Relaxed structures: CrNi6Sn

In CrNi6Sn, one Cr atom in 4 was replaced by Ti, Mn or Nb. All runs used one cell of 32 atoms, in which the atoms and the lattice relaxed.

CrNi6Sn (P4/mmm), spin-polarized, relaxed in r2SCAN:
{"group": "P4/mmm", "cell": {"a": 3.613, "c": 7.193}, "sites": [["Cr", "1a", 0, 0, 0], ["Ni", "1c", 0.5, 0.5, 0], ["Ni", "1d", 0.5, 0.5, 0.5], ["Ni", "4i", 0, 0.5, 0.2359], ["Sn", "1b", 0, 0, 0.5]]}

CrNi6Sn (P4/mmm), spin-polarized, relaxed in r2SCAN+rVV10:
{"group": "P4/mmm", "cell": {"a": 3.6, "c": 7.166}, "sites": [["Cr", "1a", 0, 0, 0], ["Ni", "1c", 0.5, 0.5, 0], ["Ni", "1d", 0.5, 0.5, 0.5], ["Ni", "4i", 0, 0.5, 0.2359], ["Sn", "1b", 0, 0, 0.5]]}

Ti substituting for Cr in CrNi6Sn (P4/mmm), 1 in 4, spin-polarized, relaxed in r2SCAN:
{"group": "I4/mmm", "cell": {"a": 7.248, "c": 14.379}, "sites": [["Cr", "2b", 0, 0, 0.5], ["Cr", "4c", 0, 0.5, 0], ["Ni", "8f", 0.25, 0.25, 0.25], ["Ni", "8h", 0.2491, 0.2491, 0.5], ["Ni", "16n", 0, 0.2494, 0.3819], ["Ni", "16n", 0, 0.2522, 0.1186], ["Sn", "4d", 0, 0.5, 0.25], ["Sn", "4e", 0, 0, 0.2493], ["Ti", "2a", 0, 0, 0]]}

Ti substituting for Cr in CrNi6Sn (P4/mmm), 1 in 4, spin-polarized, relaxed in PBEsol:
{"group": "I4/mmm", "cell": {"a": 7.2, "c": 14.33}, "sites": [["Cr", "2b", 0, 0, 0.5], ["Cr", "4c", 0, 0.5, 0], ["Ni", "8f", 0.25, 0.25, 0.25], ["Ni", "8h", 0.2473, 0.2473, 0.5], ["Ni", "16n", 0, 0.2492, 0.3831], ["Ni", "16n", 0, 0.2536, 0.1172], ["Sn", "4d", 0, 0.5, 0.25], ["Sn", "4e", 0, 0, 0.2488], ["Ti", "2a", 0, 0, 0]]}

Ti substituting for Cr in CrNi6Sn (P4/mmm), 1 in 4, spin-polarized, relaxed in r2SCAN+rVV10:
{"group": "I4/mmm", "cell": {"a": 7.222, "c": 14.325}, "sites": [["Cr", "2b", 0, 0, 0.5], ["Cr", "4c", 0, 0.5, 0], ["Ni", "8f", 0.25, 0.25, 0.25], ["Ni", "8h", 0.249, 0.249, 0.5], ["Ni", "16n", 0, 0.2494, 0.3818], ["Ni", "16n", 0, 0.2523, 0.1186], ["Sn", "4d", 0, 0.5, 0.25], ["Sn", "4e", 0, 0, 0.2493], ["Ti", "2a", 0, 0, 0]]}

Mn substituting for Cr in CrNi6Sn (P4/mmm), 1 in 4, spin-polarized, relaxed in r2SCAN (doubtful: the cells may be in different spin or electronic states, so their differences needn't come from the stated change):
{"group": "I4/mmm", "cell": {"a": 7.267, "c": 14.354}, "sites": [["Cr", "2b", 0, 0, 0.5], ["Cr", "4c", 0, 0.5, 0], ["Mn", "2a", 0, 0, 0], ["Ni", "8f", 0.25, 0.25, 0.25], ["Ni", "8h", 0.2494, 0.2494, 0.5], ["Ni", "16n", 0, 0.2497, 0.3814], ["Ni", "16n", 0, 0.2513, 0.1188], ["Sn", "4d", 0, 0.5, 0.25], ["Sn", "4e", 0, 0, 0.2499]]}

Mn substituting for Cr in CrNi6Sn (P4/mmm), 1 in 4, spin-polarized, relaxed in PBEsol:
{"group": "I4/mmm", "cell": {"a": 7.186, "c": 14.289}, "sites": [["Cr", "2b", 0, 0, 0.5], ["Cr", "4c", 0, 0.5, 0], ["Mn", "2a", 0, 0, 0], ["Ni", "8f", 0.25, 0.25, 0.25], ["Ni", "8h", 0.2475, 0.2475, 0.5], ["Ni", "16n", 0, 0.2489, 0.3835], ["Ni", "16n", 0, 0.2527, 0.1167], ["Sn", "4d", 0, 0.5, 0.25], ["Sn", "4e", 0, 0, 0.2487]]}

Mn substituting for Cr in CrNi6Sn (P4/mmm), 1 in 4, spin-polarized, relaxed in r2SCAN+rVV10 (doubtful: the cells may be in different spin or electronic states, so their differences needn't come from the stated change):
{"group": "I4/mmm", "cell": {"a": 7.233, "c": 14.308}, "sites": [["Cr", "2b", 0, 0, 0.5], ["Cr", "4c", 0, 0.5, 0], ["Mn", "2a", 0, 0, 0], ["Ni", "8f", 0.25, 0.25, 0.25], ["Ni", "8h", 0.2493, 0.2493, 0.5], ["Ni", "16n", 0, 0.2498, 0.3815], ["Ni", "16n", 0, 0.2515, 0.1187], ["Sn", "4d", 0, 0.5, 0.25], ["Sn", "4e", 0, 0, 0.2497]]}

Nb substituting for Cr in CrNi6Sn (P4/mmm), 1 in 4, spin-polarized, relaxed in r2SCAN:
{"group": "I4/mmm", "cell": {"a": 7.259, "c": 14.449}, "sites": [["Cr", "2b", 0, 0, 0.5], ["Cr", "4c", 0, 0.5, 0], ["Nb", "2a", 0, 0, 0], ["Ni", "8f", 0.25, 0.25, 0.25], ["Ni", "8h", 0.2491, 0.2491, 0.5], ["Ni", "16n", 0, 0.249, 0.3818], ["Ni", "16n", 0, 0.2537, 0.1198], ["Sn", "4d", 0, 0.5, 0.25], ["Sn", "4e", 0, 0, 0.2496]]}

Nb substituting for Cr in CrNi6Sn (P4/mmm), 1 in 4, spin-polarized, relaxed in PBEsol:
{"group": "I4/mmm", "cell": {"a": 7.214, "c": 14.392}, "sites": [["Cr", "2b", 0, 0, 0.5], ["Cr", "4c", 0, 0.5, 0], ["Nb", "2a", 0, 0, 0], ["Ni", "8f", 0.25, 0.25, 0.25], ["Ni", "8h", 0.2476, 0.2476, 0.5], ["Ni", "16n", 0, 0.2489, 0.3831], ["Ni", "16n", 0, 0.2552, 0.1185], ["Sn", "4d", 0, 0.5, 0.25], ["Sn", "4e", 0, 0, 0.2494]]}

Nb substituting for Cr in CrNi6Sn (P4/mmm), 1 in 4, spin-polarized, relaxed in r2SCAN+rVV10:
{"group": "I4/mmm", "cell": {"a": 7.233, "c": 14.394}, "sites": [["Cr", "2b", 0, 0, 0.5], ["Cr", "4c", 0, 0.5, 0], ["Nb", "2a", 0, 0, 0], ["Ni", "8f", 0.25, 0.25, 0.25], ["Ni", "8h", 0.2488, 0.2488, 0.5], ["Ni", "16n", 0, 0.249, 0.3818], ["Ni", "16n", 0, 0.2538, 0.1198], ["Sn", "4d", 0, 0.5, 0.25], ["Sn", "4e", 0, 0, 0.2496]]}
